Relaxed point defects in GaTeCl (Pnma)

Each is one defect in a periodic cell, named by the atoms that it adds and removes. Nearby atoms may have rearranged, and its site needn't be the most stable one. Unless it was free, the lattice is the bulk crystal's, which may come from another functional.

S in place of one Cl atom (Cl15Ga16STe16, charge -1), loosely relaxed in r2SCAN+rVV10:
48
Lattice="0 8.1658 -5.8069 0 -8.1658 -5.8069 -15.1719 0 0" pbc="T T T"
Te -12.749 1.019 -10.549
S -8.707 1.025 -10.088
Cl -1.2 1.02 -9.925
Te -5.276 1.025 -9.806
Ga -12.298 -0.991 -8.923
Ga -12.298 3.034 -8.925
Ga -2.933 1.025 -8.582
Ga -2.889 -3.06 -8.526
Te -9.967 -1.035 -7.69
Te -9.967 3.065 -7.691
Cl -14.037 -5.151 -7.564
Te -10.032 -5.145 -7.559
Cl -13.965 -1.035 -7.494
Cl -13.961 3.09 -7.493
Cl -6.437 -5.078 -7.053
Cl -6.407 -1.024 -7.027
Cl -6.405 3.061 -7.03
Te -2.472 -5.101 -6.89
Te -2.444 -1.003 -6.924
Te -2.442 3.052 -6.922
Ga -10.348 1.016 -6.062
Ga -10.425 -3.023 -6.021
Ga -10.435 5.055 -6.023
Ga -10.254 -7.144 -5.752
Ga -4.791 -5.111 -5.626
Ga -4.731 -1.02 -5.628
Ga -4.731 3.068 -5.628
Ga -4.792 7.159 -5.626
Te -12.72 -3.062 -4.702
Te -12.644 1.017 -4.742
Cl -8.667 1.022 -4.66
Te -12.721 5.098 -4.694
Cl -8.733 -3.001 -4.621
Cl -8.738 5.044 -4.627
Cl -1.212 -3.04 -4.114
Cl -1.195 1.016 -4.114
Cl -1.208 5.072 -4.111
Te -5.19 -3.054 -4.002
Te -5.168 1.026 -4.001
Te -5.189 5.104 -4.002
Ga -12.28 -1.016 -3.076
Ga -12.28 3.05 -3.074
Ga -2.89 -3.059 -2.719
Ga -2.871 1.023 -2.719
Cl -14.039 -0.979 -1.76
Te -10.037 -0.987 -1.744
Cl -6.44 -1.053 -1.244
Te -2.472 -1.017 -1.082

S in place of one Cl atom (Cl15Ga16STe16, charge +1), loosely relaxed in r2SCAN+rVV10:
48
Lattice="0 8.1658 -5.8069 0 -8.1658 -5.8069 -15.1719 0 0" pbc="T T T"
Te -12.923 1.101 -10.628
Cl -1.173 1.017 -9.931
Te -5.142 1.023 -9.832
S -9.004 0.328 -9.715
Ga -12.624 -0.94 -9.038
Ga -12.365 3.088 -8.951
Ga -2.865 -3.055 -8.554
Ga -2.855 1.025 -8.53
Te -10.19 -0.8 -7.912
Te -10.019 3.19 -7.734
Cl -14.017 3.175 -7.557
Cl -13.938 -5.031 -7.479
Te -9.882 -5.313 -7.442
Cl -14.08 -0.967 -7.45
Cl -6.464 -1.008 -7.064
Cl -6.424 -5.119 -6.986
Cl -6.443 3.066 -7.048
Te -2.417 -5.104 -6.95
Te -2.468 -1.022 -6.915
Te -2.438 3.072 -6.921
Ga -10.404 1.206 -6.073
Ga -10.464 5.1 -5.965
Ga -10.298 -3.319 -5.88
Ga -4.777 -1.009 -5.669
Ga -4.752 3.076 -5.661
Ga -10.467 -7.366 -5.649
Ga -4.694 -5.104 -5.637
Ga -4.705 7.146 -5.646
Te -12.637 -2.953 -4.785
Cl -8.607 -2.702 -4.726
Cl -8.734 1.021 -4.708
Te -12.663 1.079 -4.71
Te -12.771 5.045 -4.696
Cl -8.856 4.875 -4.51
Cl -1.105 -3.075 -4.14
Cl -1.126 1.016 -4.139
Cl -1.163 5.13 -4.122
Te -5.11 -3.055 -4.023
Te -5.152 1.032 -4.032
Te -5.164 5.112 -4.027
Ga -12.185 -0.959 -3.075
Ga -12.213 3.065 -3.001
Ga -2.802 -3.055 -2.76
Ga -2.835 1.02 -2.776
Cl -13.906 -1.048 -1.738
Te -9.93 -1 -1.715
Cl -6.425 -0.999 -1.198
Te -2.41 -1.01 -1.134

S in place of one Cl atom (Cl15Ga16STe16, atomic moments summing to 0.6 μB), loosely relaxed in r2SCAN+rVV10:
48
Lattice="0 8.1658 -5.8069 0 -8.1658 -5.8069 -15.1719 0 0" pbc="T T T"
Te -12.825 1.044 -10.561
S -8.861 0.696 -9.97
Cl -1.193 1.019 -9.922
Te -5.172 1.025 -9.81
Ga -12.426 -0.978 -8.936
Ga -12.321 3.078 -8.942
Ga -2.875 -3.058 -8.534
Ga -2.874 1.027 -8.526
Te -10.042 -0.934 -7.772
Te -10.012 3.127 -7.663
Te -9.947 -5.203 -7.506
Cl -13.976 -5.113 -7.506
Cl -14.026 -0.998 -7.462
Cl -13.988 3.138 -7.535
Cl -6.427 -5.12 -6.995
Cl -6.436 -1.012 -7.042
Cl -6.419 3.06 -7.027
Te -2.431 -5.1 -6.913
Te -2.459 -1.018 -6.902
Te -2.433 3.07 -6.906
Ga -10.356 -3.054 -6.045
Ga -10.392 1.079 -6.05
Ga -10.461 5.097 -5.975
Ga -10.385 -7.233 -5.754
Ga -4.724 -5.102 -5.623
Ga -4.763 -1.015 -5.634
Ga -4.738 3.069 -5.633
Ga -4.741 7.15 -5.632
Te -12.672 -3.016 -4.761
Cl -8.677 -2.908 -4.665
Te -12.675 1.038 -4.721
Cl -8.716 1.013 -4.66
Te -12.747 5.064 -4.667
Cl -8.793 4.995 -4.557
Cl -1.162 -3.062 -4.12
Cl -1.168 1.016 -4.115
Cl -1.186 5.104 -4.111
Te -5.155 -3.057 -3.999
Te -5.167 1.029 -4.003
Te -5.176 5.11 -4.005
Ga -12.258 -1.009 -3.083
Ga -12.24 3.034 -3.029
Ga -2.846 -3.053 -2.731
Ga -2.859 1.022 -2.734
Cl -13.979 -1.033 -1.732
Te -9.999 -1.005 -1.75
Cl -6.427 -1.018 -1.213
Te -2.432 -1.012 -1.098
